Relaxed crystal structures

Zn3GaRhO6 (R3m), relaxed in r2SCAN:
{"group": "R3m", "cell": {"a": 3.224, "c": 41.031}, "sites": [["Zn", "3a", 0, 0, 0], ["Zn", "3a", 0, 0, 0.1286], ["Zn", "3a", 0, 0, 0.5258], ["Ga", "3a", 0, 0, 0.3976], ["Rh", "3a", 0, 0, 0.2629], ["O", "3a", 0, 0, 0.0644], ["O", "3a", 0, 0, 0.1766], ["O", "3a", 0, 0, 0.3493], ["O", "3a", 0, 0, 0.4461], ["O", "3a", 0, 0, 0.5735], ["O", "3a", 0, 0, 0.9524]]}

BiRhO3 (R3c), relaxed in r2SCAN:
{"group": "R3c", "cell": {"a": 5.692, "c": 13.245}, "sites": [["Bi", "6a", 0, 0, 0], ["Rh", "6a", 0, 0, 0.2323], ["O", "18b", 0.4268, 0.0314, 0.9669]]}

BiRhO3 (Cmcm), relaxed in r2SCAN:
{"group": "Cmcm", "cell": {"a": 3.275, "b": 9.931, "c": 7.493}, "sites": [["Bi", "4c", 0, 0.2615, 0.25], ["Rh", "4a", 0, 0, 0], ["O", "4c", 0, 0.9196, 0.25], ["O", "8f", 0, 0.6285, 0.0292]]}

Ba2BiRhO6 (Fm-3m), relaxed in r2SCAN:
{"group": "Fm-3m", "cell": {"a": 8.449}, "sites": [["Ba", "8c", 0.25, 0.25, 0.25], ["Rh", "4a", 0, 0, 0], ["Bi", "4b", 0.5, 0.5, 0.5], ["O", "24e", 0.2335, 0, 0]]}

Sr2RhSbO6 (R-3), relaxed in r2SCAN:
{"group": "R-3", "cell": {"a": 5.683, "c": 13.49}, "sites": [["Sr", "6c", 0, 0, 0.2488], ["Rh", "3a", 0, 0, 0], ["Sb", "3b", 0, 0, 0.5], ["O", "18f", 0.5596, -0.0086, 0.2494]]}

Ba2RhPaO6 (Fm-3m), relaxed in r2SCAN:
{"group": "Fm-3m", "cell": {"a": 8.407}, "sites": [["Ba", "8c", 0.25, 0.25, 0.25], ["Rh", "4a", 0, 0, 0], ["Pa", "4b", 0.5, 0.5, 0.5], ["O", "24e", 0.2436, 0, 0]]}

Ac2GaRhO6 (R-3), relaxed in r2SCAN:
{"group": "R-3", "cell": {"a": 5.683, "c": 13.577}, "sites": [["Ac", "6c", 0, 0, 0.2498], ["Rh", "3a", 0, 0, 0], ["Ga", "3b", 0, 0, 0.5], ["O", "18f", 0.549, -0.008, 0.249]]}
